Relaxed crystal structures

Ni2MoSe5 (P-3m1), relaxed in r2SCAN+rVV10:
{"group": "P-3m1", "cell": {"a": 3.39, "c": 15.032}, "sites": [["Ni", "2d", "1/3", "2/3", 0.3925], ["Mo", "1a", 0, 0, 0], ["Se", "1b", 0, 0, 0.5], ["Se", "2d", "1/3", "2/3", 0.1093], ["Se", "2d", "1/3", "2/3", 0.6918]]}

Ni2MoSe5 (P-6m2), relaxed in r2SCAN+rVV10:
{"group": "P-6m2", "cell": {"a": 3.426, "c": 14.927}, "sites": [["Mo", "1a", 0, 0, 0], ["Se", "2h", "1/3", "2/3", 0.1084], ["Se", "2g", 0, 0, 0.3177], ["Ni", "2h", "1/3", "2/3", 0.4031], ["Se", "1f", "2/3", "1/3", 0.5]]}

Ni2MoSe5 (P312), relaxed in r2SCAN+rVV10:
{"group": "P312", "cell": {"a": 6.39, "c": 17.339}, "sites": [["Mo", "1a", 0, 0, 0], ["Mo", "3j", 0.5002, 0.4998, 0], ["Se", "2i", "2/3", "1/3", 0.0983], ["Se", "6l", 0.1658, 0.3335, 0.0977], ["Se", "6l", 0.6669, 0.0047, 0.2845], ["Ni", "2g", 0, 0, 0.3517], ["Ni", "2h", "1/3", "2/3", 0.3493], ["Ni", "2i", "2/3", "1/3", 0.3514], ["Se", "6l", 0.3371, -0.0001, 0.4246], ["Ni", "1d", "1/3", "2/3", 0.5], ["Ni", "1f", "2/3", "1/3", 0.5]]}

Ni2Se3 (R-3), relaxed in r2SCAN+rVV10:
{"group": "R-3", "cell": {"a": 6.196, "c": 15.536}, "sites": [["Ni", "3a", 0, 0, 0], ["Ni", "3b", 0, 0, 0.5], ["Ni", "6c", 0, 0, 0.3291], ["Se", "18f", 0.3348, -0.0002, 0.2526]]}

Ni2MoSe5 (P-3), relaxed in r2SCAN+rVV10:
{"group": "P-3", "cell": {"a": 6.397, "c": 33.985}, "sites": [["Mo", "2d", "2/3", "1/3", 0.0978], ["Mo", "6g", 0.1678, 0.3336, 0.0979], ["Se", "2d", "1/3", "2/3", 0.0479], ["Se", "6g", 0.3333, 0.1658, 0.048], ["Se", "2d", "1/3", "2/3", 0.1479], ["Se", "6g", 0.3333, 0.1649, 0.1476], ["Se", "6g", 0.658, -0.0084, 0.2433], ["Ni", "2c", 0, 0, 0.2757], ["Ni", "2d", "1/3", "2/3", 0.2791], ["Ni", "2d", "2/3", "1/3", 0.2771], ["Se", "6g", 0.3316, 0.0002, 0.3126], ["Ni", "2c", 0, 0, 0.3514], ["Se", "6g", 0.6666, 0.0006, 0.3874], ["Ni", "2c", 0, 0, 0.4273], ["Ni", "2d", "1/3", "2/3", 0.4216], ["Ni", "2d", "2/3", "1/3", 0.4217], ["Se", "6g", 0.3403, 0.0013, 0.4611], ["Ni", "2d", "1/3", "2/3", 0.4996]]}

Ni2MoSe5 (P3m1), relaxed in r2SCAN+rVV10:
{"group": "P3m1", "cell": {"a": 6.775, "c": 30.6}, "sites": [["Ni", "3d", 0.5001, 0.4999, 0.5], ["Se", "1b", "1/3", "2/3", 0.5434], ["Se", "3d", 0.8226, 0.1774, 0.5473], ["Ni", "1a", 0, 0, 0.575], ["Ni", "1c", "2/3", "1/3", 0.5971], ["Ni", "1b", "1/3", "2/3", 0.6173], ["Se", "3d", 0.5095, 0.4905, 0.6461], ["Se", "1a", 0, 0, 0.6493], ["Ni", "3d", 0.8343, 0.1657, 0.6921], ["Se", "1c", "2/3", "1/3", 0.7342], ["Se", "3d", 0.1518, 0.8482, 0.7401], ["Ni", "1b", "1/3", "2/3", 0.7605], ["Se", "1c", "2/3", "1/3", 0.4565], ["Se", "3d", 0.1774, 0.8226, 0.4528], ["Ni", "1a", 0, 0, 0.4251], ["Ni", "1b", "1/3", "2/3", 0.4031], ["Ni", "1c", "2/3", "1/3", 0.3823], ["Se", "3d", 0.49, 0.51, 0.3538], ["Se", "1a", 0, 0, 0.3514], ["Ni", "3d", 0.1643, 0.8357, 0.3075], ["Se", "1b", "1/3", "2/3", 0.265], ["Se", "3d", 0.8489, 0.1511, 0.2612], ["Se", "1b", "1/3", "2/3", 0.839], ["Se", "3d", 0.8326, 0.1674, 0.8394], ["Mo", "1c", "2/3", "1/3", 0.893], ["Mo", "3d", 0.1659, 0.8341, 0.8924], ["Se", "1b", "1/3", "2/3", 0.9453], ["Se", "3d", 0.8338, 0.1662, 0.946], ["Se", "1c", "2/3", "1/3", 0.0508], ["Se", "3d", 0.1664, 0.8336, 0.0506], ["Mo", "1b", "1/3", "2/3", 0.1037], ["Mo", "3d", 0.8334, 0.1666, 0.104], ["Se", "1c", "2/3", "1/3", 0.1574], ["Se", "3d", 0.1672, 0.8328, 0.1572]]}

Ni2MoSe5 (P3m1), relaxed in r2SCAN+rVV10:
{"group": "P3m1", "cell": {"a": 6.811, "c": 30.157}, "sites": [["Ni", "3d", 0.5002, 0.4998, 0.5], ["Se", "1b", "1/3", "2/3", 0.5428], ["Se", "3d", 0.8231, 0.1769, 0.5472], ["Ni", "1a", 0, 0, 0.5752], ["Ni", "1c", "2/3", "1/3", 0.5972], ["Ni", "1b", "1/3", "2/3", 0.6179], ["Se", "3d", 0.5096, 0.4904, 0.6467], ["Se", "1a", 0, 0, 0.6502], ["Ni", "3d", 0.8342, 0.1658, 0.6931], ["Se", "1c", "2/3", "1/3", 0.7355], ["Se", "3d", 0.1519, 0.8481, 0.7415], ["Ni", "1b", "1/3", "2/3", 0.7612], ["Se", "1c", "2/3", "1/3", 0.4571], ["Se", "3d", 0.1793, 0.8207, 0.4517], ["Ni", "1a", 0, 0, 0.4285], ["Ni", "1b", "1/3", "2/3", 0.3987], ["Se", "3d", 0.5029, 0.4971, 0.3544], ["Se", "1a", 0, 0, 0.3535], ["Ni", "3d", 0.836, 0.164, 0.3101], ["Ni", "1b", "1/3", "2/3", 0.3091], ["Se", "1c", "2/3", "1/3", 0.2683], ["Se", "3d", 0.1666, 0.8334, 0.2662], ["Se", "1b", "1/3", "2/3", 0.8408], ["Se", "3d", 0.8326, 0.1674, 0.8413], ["Mo", "1c", "2/3", "1/3", 0.8955], ["Mo", "3d", 0.1659, 0.8341, 0.8948], ["Se", "1b", "1/3", "2/3", 0.9483], ["Se", "3d", 0.8339, 0.1661, 0.9491], ["Se", "1a", 0, 0, 0.0537], ["Se", "3d", 0.4999, 0.5001, 0.0537], ["Mo", "1b", "1/3", "2/3", 0.1076], ["Mo", "3d", 0.8333, 0.1667, 0.1075], ["Se", "1a", 0, 0, 0.1613], ["Se", "3d", 0.5, 0.5, 0.1614]]}

Ni2MoSe5 (C2/m), relaxed in r2SCAN+rVV10:
{"group": "C2/m", "cell": {"a": 30.509, "b": 3.453, "c": 8.449, "beta": 137.91}, "sites": [["Ni", "2a", 0, 0, 0], ["Ni", "2d", 0, 0.5, 0.5], ["Ni", "4i", 0.3974, 0, 0.011], ["Mo", "4i", 0.7852, 0, -0.0073], ["Se", "4i", 0.9821, 0, 0.248], ["Se", "4i", 0.3812, 0, 0.2495], ["Se", "4i", 0.7963, 0, 0.3169], ["Se", "4i", 0.1815, 0, 0.2172], ["Se", "4i", 0.5775, 0, 0.1992]]}

Ni2Se3 (Pmmn), relaxed in r2SCAN+rVV10:
{"group": "Pmmn", "origin": 2, "cell": {"a": 5.597, "b": 5.986, "c": 6.176}, "sites": [["Ni", "4c", 0, 0, 0], ["Se", "2a", 0.25, 0.25, 0.1863], ["Se", "4f", 0.9695, 0.25, 0.7204]]}

Ni2MoSe5 (P2/c), relaxed in r2SCAN+rVV10:
{"group": "P2/c", "cell": {"a": 28.552, "b": 3.416, "c": 12.685, "beta": 98.73}, "sites": [["Ni", "2e", 0, 0.0205, 0.25], ["Ni", "2f", 0.5, 0.2117, 0.25], ["Ni", "4g", 0.0941, 0.4853, 0.535], ["Ni", "4g", 0.097, 0.0345, 0.2817], ["Ni", "4g", 0.2259, 0.3183, 0.7433], ["Mo", "4g", 0.31, 0.2, 0.2517], ["Mo", "4g", 0.4078, 0.2884, 0.7534], ["Se", "4g", 0.0485, 0.4832, 0.8507], ["Se", "4g", 0.0502, 0.0197, 0.1061], ["Se", "4g", 0.1363, 0.0043, 0.9596], ["Se", "4g", 0.1422, 0.4439, 0.7145], ["Se", "4g", 0.2336, 0.1861, 0.1224], ["Se", "4g", 0.2445, 0.1852, 0.3673], ["Se", "4g", 0.3331, 0.2948, 0.6208], ["Se", "4g", 0.3499, 0.2953, 0.8843], ["Se", "4g", 0.4334, 0.2133, 0.125], ["Se", "4g", 0.4523, 0.2139, 0.3803]]}
